Relaxed structures from a DFT study of these cases:
- benzoic acid adsorbed on bare Ru(0001)
- the reaction PhCOOH → C7H5O2* + H* (by O-H scission; PhCOOH = benzoic acid) on bare Ru(0001)
- the reaction PhCOOH → C7H5O2* + H* (by C-H scission; PhCOOH = benzoic acid) on bare Ru(0001)

They can include metastable forms and reference structures, such as a clean host or a free molecule. Learned potentials proposed many of the starting structures, and made any amorphous part.

A slab (C7H6O2Ru64), relaxed in r2SCAN+rVV10 with the first 32 atoms held:
79
Lattice="10.788 0 0 -5.394 9.3427 0 0 0 27.5" pbc="T T F"
Ru 0 1.557 6
Ru 2.697 1.557 6
Ru 5.394 1.557 6
Ru 8.091 1.557 6
Ru -1.348 3.893 6
Ru 1.348 3.893 6
Ru 4.045 3.893 6
Ru 6.743 3.893 6
Ru -2.697 6.228 6
Ru 0 6.228 6
Ru 2.697 6.228 6
Ru 5.394 6.228 6
Ru -4.045 8.564 6
Ru -1.348 8.564 6
Ru 1.348 8.564 6
Ru 4.045 8.564 6
Ru 1.348 0.779 8.126
Ru 4.045 0.779 8.126
Ru 6.743 0.779 8.126
Ru 9.44 0.779 8.126
Ru 0 3.114 8.126
Ru 2.697 3.114 8.126
Ru 5.394 3.114 8.126
Ru 8.091 3.114 8.126
Ru -1.348 5.45 8.126
Ru 1.348 5.45 8.126
Ru 4.045 5.45 8.126
Ru 6.743 5.45 8.126
Ru -2.697 7.786 8.126
Ru 0 7.786 8.126
Ru 2.697 7.786 8.126
Ru 5.394 7.786 8.126
Ru 0.008 1.566 10.244
Ru 8.083 1.561 10.23
Ru -2.703 6.232 10.244
Ru -1.354 8.569 10.239
Ru 4.037 8.552 10.238
Ru 2.695 1.552 10.265
Ru 5.396 1.559 10.258
Ru -1.346 3.892 10.257
Ru 1.349 3.894 10.255
Ru 4.04 3.897 10.273
Ru 6.742 3.89 10.253
Ru -0.005 6.233 10.258
Ru 2.695 6.23 10.257
Ru 5.398 6.224 10.264
Ru -4.047 8.569 10.261
Ru 1.351 8.565 10.256
Ru 1.374 0.804 12.343
Ru 4.032 0.763 12.29
Ru 9.451 0.762 12.277
Ru 2.702 3.127 12.296
Ru 5.357 3.134 12.316
Ru 0.019 3.166 12.306
Ru 4.04 5.444 12.299
Ru -1.352 5.498 12.294
Ru 1.342 5.455 12.298
Ru 6.746 5.471 12.292
Ru 2.672 7.743 12.309
Ru 5.387 7.738 12.313
Ru -2.673 7.766 12.295
Ru -0.037 7.769 12.293
Ru 6.708 0.76 12.361
Ru 8.096 3.155 12.358
C 9.34 2.318 14.345
C 8.165 0.109 14.371
C 9.405 0.866 14.405
C -0.086 0.236 14.463
O 1.025 0.826 14.522
C 6.905 0.784 14.515
C 6.872 2.216 14.47
C 8.081 2.99 14.506
H -0.538 2.859 14.623
O 5.29 8.2 14.642
H 2.815 8.395 14.647
H 5.944 2.711 14.759
H -4.57 7.936 14.784
H 6.063 0.244 14.931
H 8.061 3.987 14.927

A slab (C7H6O2Ru64), relaxed in r2SCAN+rVV10 with the first 32 atoms held:
79
Lattice="10.788 0 0 -5.394 9.3427 0 0 0 27.5" pbc="T T F"
Ru 0 1.557 6
Ru 2.697 1.557 6
Ru 5.394 1.557 6
Ru 8.091 1.557 6
Ru -1.348 3.893 6
Ru 1.348 3.893 6
Ru 4.045 3.893 6
Ru 6.743 3.893 6
Ru -2.697 6.228 6
Ru 0 6.228 6
Ru 2.697 6.228 6
Ru 5.394 6.228 6
Ru -4.045 8.564 6
Ru -1.348 8.564 6
Ru 1.348 8.564 6
Ru 4.045 8.564 6
Ru 1.348 0.779 8.126
Ru 4.045 0.779 8.126
Ru 6.743 0.779 8.126
Ru 9.44 0.779 8.126
Ru 0 3.114 8.126
Ru 2.697 3.114 8.126
Ru 5.394 3.114 8.126
Ru 8.091 3.114 8.126
Ru -1.348 5.45 8.126
Ru 1.348 5.45 8.126
Ru 4.045 5.45 8.126
Ru 6.743 5.45 8.126
Ru -2.697 7.786 8.126
Ru 0 7.786 8.126
Ru 2.697 7.786 8.126
Ru 5.394 7.786 8.126
Ru -0.004 1.546 10.244
Ru 5.388 1.561 10.244
Ru -1.356 3.899 10.23
Ru 1.355 3.907 10.237
Ru -1.356 8.567 10.239
Ru 2.692 1.557 10.261
Ru 8.093 1.556 10.257
Ru 4.051 3.892 10.265
Ru 6.744 3.895 10.253
Ru -2.698 6.227 10.258
Ru 0 6.226 10.256
Ru 2.695 6.23 10.257
Ru 5.388 6.232 10.273
Ru -4.042 8.569 10.265
Ru 1.342 8.567 10.258
Ru 4.045 8.564 10.255
Ru 1.339 0.744 12.343
Ru 9.405 0.737 12.306
Ru 4.075 0.768 12.296
Ru 6.699 0.758 12.294
Ru 0.02 3.114 12.276
Ru 2.734 3.145 12.314
Ru 5.377 3.101 12.292
Ru 1.373 5.495 12.308
Ru 4.049 5.459 12.299
Ru 6.706 5.474 12.315
Ru -2.691 7.806 12.29
Ru -0.004 7.828 12.293
Ru 2.689 7.789 12.297
Ru 5.385 7.776 12.296
Ru 8.058 3.091 12.359
Ru -1.349 5.489 12.362
C -1.383 2.428 14.346
C -0.094 3.101 14.404
C -0.061 4.553 14.37
O 1.149 1.038 14.522
C 1.102 2.294 14.463
C 8.193 3.179 14.507
C -2.533 4.614 14.469
C -1.277 5.304 14.515
H 9.394 1.369 14.622
O 2.285 3.002 14.642
H 0.875 5.045 14.645
H 2.98 2.332 14.783
H 7.361 5.168 14.758
H 7.318 2.697 14.927
H -1.233 6.302 14.936

A slab (C7H6O2Ru64), relaxed in r2SCAN+rVV10 with the first 32 atoms held:
79
Lattice="10.788 0 0 -5.394 9.3427 0 0 0 27.5" pbc="T T F"
Ru 0 1.557 6
Ru 2.697 1.557 6
Ru 5.394 1.557 6
Ru 8.091 1.557 6
Ru -1.348 3.893 6
Ru 1.348 3.893 6
Ru 4.045 3.893 6
Ru 6.743 3.893 6
Ru -2.697 6.228 6
Ru 0 6.228 6
Ru 2.697 6.228 6
Ru 5.394 6.228 6
Ru -4.045 8.564 6
Ru -1.348 8.564 6
Ru 1.348 8.564 6
Ru 4.045 8.564 6
Ru 1.348 0.779 8.126
Ru 4.045 0.779 8.126
Ru 6.743 0.779 8.126
Ru 9.44 0.779 8.126
Ru 0 3.114 8.126
Ru 2.697 3.114 8.126
Ru 5.394 3.114 8.126
Ru 8.091 3.114 8.126
Ru -1.348 5.45 8.126
Ru 1.348 5.45 8.126
Ru 4.045 5.45 8.126
Ru 6.743 5.45 8.126
Ru -2.697 7.786 8.126
Ru 0 7.786 8.126
Ru 2.697 7.786 8.126
Ru 5.394 7.786 8.126
Ru 0.001 1.547 10.229
Ru 2.698 1.541 10.234
Ru 8.09 1.561 10.248
Ru -1.361 3.896 10.245
Ru 1.342 3.9 10.228
Ru 4.043 3.89 10.249
Ru -4.051 8.557 10.245
Ru 1.35 8.565 10.244
Ru 5.391 1.552 10.257
Ru 6.733 3.894 10.269
Ru -2.697 6.231 10.262
Ru -0.001 6.232 10.256
Ru 2.687 6.235 10.256
Ru 5.389 6.222 10.291
Ru -1.349 8.561 10.252
Ru 4.047 8.57 10.257
Ru 4.09 0.756 12.293
Ru 6.717 0.774 12.3
Ru 9.443 0.779 12.348
Ru 2.687 3.101 12.285
Ru 5.411 3.102 12.295
Ru 8.04 3.135 12.312
Ru -0.029 3.169 12.293
Ru -1.382 5.489 12.292
Ru 1.4 5.472 12.335
Ru 4.027 5.48 12.32
Ru 6.766 5.45 12.311
Ru -2.678 7.767 12.296
Ru -0.002 7.798 12.299
Ru 2.69 7.814 12.294
Ru 5.403 7.761 12.301
Ru 1.371 0.736 12.394
O 2.328 4.96 14.234
C -1.081 2.331 14.406
C 1.378 2.725 14.401
C 0.026 3.243 14.416
C 2.498 3.655 14.412
C 0.462 0.414 14.519
C 9.883 0.91 14.479
C 1.582 1.29 14.525
H 8.729 2.739 14.674
H -0.126 4.254 14.781
H 2.537 0.945 14.901
H 4.302 3.86 14.949
H -4.781 8.738 14.865
H 9.112 0.32 14.963
O 3.56 3.275 15.181

A slab (C7H6O2Ru64), relaxed in r2SCAN+rVV10 with the first 32 atoms held:
79
Lattice="10.788 0 0 -5.394 9.3427 0 0 0 27.5" pbc="T T F"
Ru 0 1.557 6
Ru 2.697 1.557 6
Ru 5.394 1.557 6
Ru 8.091 1.557 6
Ru -1.348 3.893 6
Ru 1.348 3.893 6
Ru 4.045 3.893 6
Ru 6.743 3.893 6
Ru -2.697 6.228 6
Ru 0 6.228 6
Ru 2.697 6.228 6
Ru 5.394 6.228 6
Ru -4.045 8.564 6
Ru -1.348 8.564 6
Ru 1.348 8.564 6
Ru 4.045 8.564 6
Ru 1.348 0.779 8.126
Ru 4.045 0.779 8.126
Ru 6.743 0.779 8.126
Ru 9.44 0.779 8.126
Ru 0 3.114 8.126
Ru 2.697 3.114 8.126
Ru 5.394 3.114 8.126
Ru 8.091 3.114 8.126
Ru -1.348 5.45 8.126
Ru 1.348 5.45 8.126
Ru 4.045 5.45 8.126
Ru 6.743 5.45 8.126
Ru -2.697 7.786 8.126
Ru 0 7.786 8.126
Ru 2.697 7.786 8.126
Ru 5.394 7.786 8.126
Ru 2.695 1.545 10.25
Ru 5.389 1.565 10.242
Ru 8.087 1.559 10.245
Ru 4.04 3.894 10.233
Ru 5.383 6.23 10.248
Ru 4.045 8.572 10.238
Ru -0.003 1.563 10.261
Ru -1.346 3.889 10.268
Ru 1.345 3.894 10.258
Ru 6.745 3.898 10.251
Ru -2.697 6.236 10.263
Ru 0.003 6.232 10.255
Ru 2.696 6.228 10.258
Ru -4.043 8.562 10.25
Ru -1.348 8.57 10.253
Ru 1.342 8.573 10.254
Ru 1.303 0.719 12.308
Ru 6.761 0.764 12.295
Ru 9.386 0.767 12.277
Ru 8.105 3.117 12.287
Ru -0.01 3.15 12.348
Ru -1.363 5.47 12.293
Ru 1.335 5.496 12.29
Ru 4.042 5.479 12.289
Ru 6.769 5.486 12.284
Ru -2.692 7.761 12.294
Ru 0.002 7.765 12.293
Ru 2.703 7.803 12.297
Ru 5.381 7.772 12.28
Ru 4.067 0.744 12.41
Ru 2.696 3.149 12.364
Ru 5.455 3.172 12.391
C 2.703 2.381 14.445
C 3.311 3.681 14.434
C 3.522 1.161 14.497
C 4.935 1.277 14.502
C 1.263 2.251 14.532
C 5.57 2.584 14.495
C 4.766 3.764 14.463
H -0.089 0.903 14.647
O 0.392 3.152 14.553
O 0.887 0.936 14.699
H 2.739 4.518 14.821
H 5.205 4.689 14.822
H 3.075 0.274 14.927
H 5.516 0.44 14.876
H 6.577 2.656 14.889

A slab (C7H6O2Ru64), relaxed in r2SCAN+rVV10 with the first 32 atoms held:
79
Lattice="10.788 0 0 -5.394 9.3427 0 0 0 27.5" pbc="T T F"
Ru 0 1.557 6
Ru 2.697 1.557 6
Ru 5.394 1.557 6
Ru 8.091 1.557 6
Ru -1.348 3.893 6
Ru 1.348 3.893 6
Ru 4.045 3.893 6
Ru 6.743 3.893 6
Ru -2.697 6.228 6
Ru 0 6.228 6
Ru 2.697 6.228 6
Ru 5.394 6.228 6
Ru -4.045 8.564 6
Ru -1.348 8.564 6
Ru 1.348 8.564 6
Ru 4.045 8.564 6
Ru 1.348 0.779 8.126
Ru 4.045 0.779 8.126
Ru 6.743 0.779 8.126
Ru 9.44 0.779 8.126
Ru 0 3.114 8.126
Ru 2.697 3.114 8.126
Ru 5.394 3.114 8.126
Ru 8.091 3.114 8.126
Ru -1.348 5.45 8.126
Ru 1.348 5.45 8.126
Ru 4.045 5.45 8.126
Ru 6.743 5.45 8.126
Ru -2.697 7.786 8.126
Ru 0 7.786 8.126
Ru 2.697 7.786 8.126
Ru 5.394 7.786 8.126
Ru 8.09 1.551 10.229
Ru -1.336 3.897 10.236
Ru 6.728 3.9 10.243
Ru -4.051 8.561 10.239
Ru -1.35 8.561 10.244
Ru -0.004 1.564 10.257
Ru 2.694 1.555 10.257
Ru 5.391 1.565 10.258
Ru 1.347 3.895 10.256
Ru 4.042 3.897 10.255
Ru -2.703 6.229 10.261
Ru -0.001 6.237 10.265
Ru 2.694 6.227 10.273
Ru 5.396 6.234 10.265
Ru 1.348 8.571 10.252
Ru 4.042 8.569 10.258
Ru 1.379 0.759 12.293
Ru 4.001 0.756 12.295
Ru 0.047 3.121 12.308
Ru 2.692 3.11 12.298
Ru 5.337 3.113 12.306
Ru 8.095 3.138 12.274
Ru -1.308 5.473 12.313
Ru 1.356 5.452 12.299
Ru 4.028 5.454 12.296
Ru 6.705 5.466 12.343
Ru 2.693 7.749 12.315
Ru -2.697 7.823 12.296
Ru -0.022 7.783 12.293
Ru 5.411 7.787 12.291
Ru 6.7 0.77 12.359
Ru 9.47 0.767 12.364
C 6.802 2.266 14.344
C 9.303 2.344 14.368
C 8.03 3.045 14.402
C 8.115 0.174 14.468
C 6.842 0.84 14.506
C 9.342 0.914 14.515
C 7.931 4.483 14.464
O 6.867 5.154 14.52
H 5.88 2.788 14.621
H -0.59 2.907 14.645
O -1.653 5.152 14.645
H -1.884 6.09 14.783
H 2.751 8.465 14.757
H 5.987 0.328 14.93
H 10.226 0.452 14.937

A slab (C7H6O2Ru64), relaxed in r2SCAN+rVV10 with the first 32 atoms held:
79
Lattice="10.788 0 0 -5.394 9.3427 0 0 0 27.5" pbc="T T F"
Ru 0 1.557 6
Ru 2.697 1.557 6
Ru 5.394 1.557 6
Ru 8.091 1.557 6
Ru -1.348 3.893 6
Ru 1.348 3.893 6
Ru 4.045 3.893 6
Ru 6.743 3.893 6
Ru -2.697 6.228 6
Ru 0 6.228 6
Ru 2.697 6.228 6
Ru 5.394 6.228 6
Ru -4.045 8.564 6
Ru -1.348 8.564 6
Ru 1.348 8.564 6
Ru 4.045 8.564 6
Ru 1.348 0.779 8.126
Ru 4.045 0.779 8.126
Ru 6.743 0.779 8.126
Ru 9.44 0.779 8.126
Ru 0 3.114 8.126
Ru 2.697 3.114 8.126
Ru 5.394 3.114 8.126
Ru 8.091 3.114 8.126
Ru -1.348 5.45 8.126
Ru 1.348 5.45 8.126
Ru 4.045 5.45 8.126
Ru 6.743 5.45 8.126
Ru -2.697 7.786 8.126
Ru 0 7.786 8.126
Ru 2.697 7.786 8.126
Ru 5.394 7.786 8.126
Ru -1.353 3.896 10.244
Ru 1.343 3.89 10.238
Ru 4.039 3.902 10.248
Ru -2.706 6.23 10.242
Ru 5.39 6.233 10.233
Ru -0.005 1.557 10.263
Ru 2.699 1.557 10.253
Ru 5.387 1.554 10.263
Ru 8.096 1.557 10.268
Ru 6.739 3.888 10.251
Ru -0.011 6.229 10.254
Ru 2.697 6.23 10.259
Ru -4.036 8.573 10.251
Ru -1.353 8.561 10.254
Ru 1.347 8.56 10.255
Ru 4.042 8.567 10.259
Ru 1.376 0.849 12.311
Ru 4.068 0.787 12.295
Ru 6.718 0.782 12.293
Ru 9.403 0.771 12.348
Ru 2.703 3.133 12.281
Ru 5.377 3.074 12.285
Ru 8.095 3.102 12.287
Ru -0.015 3.168 12.277
Ru -1.327 5.441 12.293
Ru 1.336 5.437 12.298
Ru 4.019 5.439 12.289
Ru 0.018 7.795 12.293
Ru 2.652 7.776 12.29
Ru 6.723 5.37 12.389
Ru -2.658 7.787 12.41
Ru 5.364 7.773 12.365
C 5.209 6.975 14.434
C 6.029 8.153 14.448
C 0.027 0.121 14.534
C 7.288 5.571 14.494
C 5.866 5.675 14.464
C -2.686 6.775 14.501
C -3.293 8.055 14.498
O 9.599 0.424 14.552
O 0.976 1.106 14.703
H 0.516 1.967 14.65
H 5.284 4.831 14.82
H 4.196 7.05 14.817
H 7.732 4.662 14.884
H -1.67 6.691 14.871
H -2.749 8.888 14.923

A slab (C7H6O2Ru64), relaxed in r2SCAN+rVV10 with the first 32 atoms held:
79
Lattice="10.788 0 0 -5.394 9.3427 0 0 0 27.5" pbc="T T F"
Ru 0 1.557 6
Ru 2.697 1.557 6
Ru 5.394 1.557 6
Ru 8.091 1.557 6
Ru -1.348 3.893 6
Ru 1.348 3.893 6
Ru 4.045 3.893 6
Ru 6.743 3.893 6
Ru -2.697 6.228 6
Ru 0 6.228 6
Ru 2.697 6.228 6
Ru 5.394 6.228 6
Ru -4.045 8.564 6
Ru -1.348 8.564 6
Ru 1.348 8.564 6
Ru 4.045 8.564 6
Ru 1.348 0.779 8.126
Ru 4.045 0.779 8.126
Ru 6.743 0.779 8.126
Ru 9.44 0.779 8.126
Ru 0 3.114 8.126
Ru 2.697 3.114 8.126
Ru 5.394 3.114 8.126
Ru 8.091 3.114 8.126
Ru -1.348 5.45 8.126
Ru 1.348 5.45 8.126
Ru 4.045 5.45 8.126
Ru 6.743 5.45 8.126
Ru -2.697 7.786 8.126
Ru 0 7.786 8.126
Ru 2.697 7.786 8.126
Ru 5.394 7.786 8.126
Ru -0.005 1.543 10.246
Ru 5.388 1.562 10.249
Ru -1.363 3.902 10.224
Ru 1.359 3.905 10.246
Ru -1.355 8.568 10.249
Ru 2.689 1.562 10.256
Ru 8.096 1.561 10.255
Ru 4.045 3.894 10.257
Ru 6.741 3.896 10.254
Ru -2.699 6.229 10.254
Ru 0 6.223 10.255
Ru 2.697 6.231 10.253
Ru 5.387 6.233 10.272
Ru -4.047 8.564 10.257
Ru 1.342 8.568 10.261
Ru 4.043 8.563 10.253
Ru 9.411 0.737 12.307
Ru 1.349 0.75 12.331
Ru 4.052 0.775 12.306
Ru 6.727 0.768 12.31
Ru 0.002 3.113 12.272
Ru 2.722 3.129 12.331
Ru 5.386 3.12 12.287
Ru 1.37 5.496 12.306
Ru 4.053 5.465 12.296
Ru 6.703 5.473 12.304
Ru -2.706 7.79 12.286
Ru 0.002 7.805 12.31
Ru 2.697 7.786 12.294
Ru 5.385 7.773 12.296
Ru 8.059 3.103 12.352
Ru -1.354 5.484 12.35
H 0.015 9.334 13.415
C -1.213 2.383 14.343
C 0.028 4.532 14.349
O 1.305 1.055 14.417
C 1.335 2.345 14.393
O 2.437 3.015 14.417
C 0.049 3.087 14.386
C 8.33 3.091 14.503
C -2.441 4.524 14.496
C -1.208 5.255 14.503
H 9.601 1.316 14.592
H 0.964 5.043 14.598
H 7.443 5.046 14.803
H 7.482 2.573 14.936
H -1.186 6.25 14.931

A slab (C7H6O2Ru64), relaxed in r2SCAN+rVV10 with the first 32 atoms held:
79
Lattice="10.788 0 0 -5.394 9.3427 0 0 0 27.5" pbc="T T F"
Ru 0 1.557 6
Ru 2.697 1.557 6
Ru 5.394 1.557 6
Ru 8.091 1.557 6
Ru -1.348 3.893 6
Ru 1.348 3.893 6
Ru 4.045 3.893 6
Ru 6.743 3.893 6
Ru -2.697 6.228 6
Ru 0 6.228 6
Ru 2.697 6.228 6
Ru 5.394 6.228 6
Ru -4.045 8.564 6
Ru -1.348 8.564 6
Ru 1.348 8.564 6
Ru 4.045 8.564 6
Ru 1.348 0.779 8.126
Ru 4.045 0.779 8.126
Ru 6.743 0.779 8.126
Ru 9.44 0.779 8.126
Ru 0 3.114 8.126
Ru 2.697 3.114 8.126
Ru 5.394 3.114 8.126
Ru 8.091 3.114 8.126
Ru -1.348 5.45 8.126
Ru 1.348 5.45 8.126
Ru 4.045 5.45 8.126
Ru 6.743 5.45 8.126
Ru -2.697 7.786 8.126
Ru 0 7.786 8.126
Ru 2.697 7.786 8.126
Ru 5.394 7.786 8.126
Ru -0.007 1.537 10.247
Ru -1.355 3.905 10.228
Ru 1.361 3.917 10.229
Ru 6.733 3.906 10.236
Ru -1.352 8.567 10.243
Ru 4.044 8.561 10.229
Ru 2.693 1.555 10.264
Ru 5.392 1.561 10.254
Ru 8.097 1.552 10.26
Ru 4.048 3.887 10.255
Ru -2.691 6.226 10.26
Ru 0.002 6.23 10.25
Ru 2.694 6.236 10.265
Ru 5.39 6.237 10.279
Ru -4.042 8.569 10.258
Ru 1.346 8.572 10.26
Ru 1.362 0.734 12.331
Ru 4.083 0.774 12.295
Ru 6.705 0.75 12.299
Ru 0.024 3.122 12.252
Ru 5.369 3.116 12.284
Ru 2.724 3.154 12.31
Ru 4.049 5.443 12.321
Ru 1.366 5.499 12.297
Ru 6.716 5.469 12.3
Ru -2.683 7.782 12.29
Ru -0.012 7.813 12.297
Ru 2.69 7.814 12.32
Ru 5.387 7.795 12.314
Ru 9.413 0.796 12.392
Ru 8.027 3.128 12.357
Ru -1.346 5.459 12.367
H 4.05 6.989 13.389
C 9.448 2.115 14.004
C -0.122 2.878 14.343
C 1.138 2.173 14.43
C 8.202 2.727 14.443
O 1.296 0.926 14.482
C 8.124 4.148 14.541
C -0.202 4.32 14.457
C -1.474 4.967 14.535
O 2.248 2.977 14.655
H 7.384 2.107 14.796
H 2.988 2.369 14.833
H 0.682 4.873 14.771
H 7.198 4.605 14.884
H -1.525 5.952 14.985
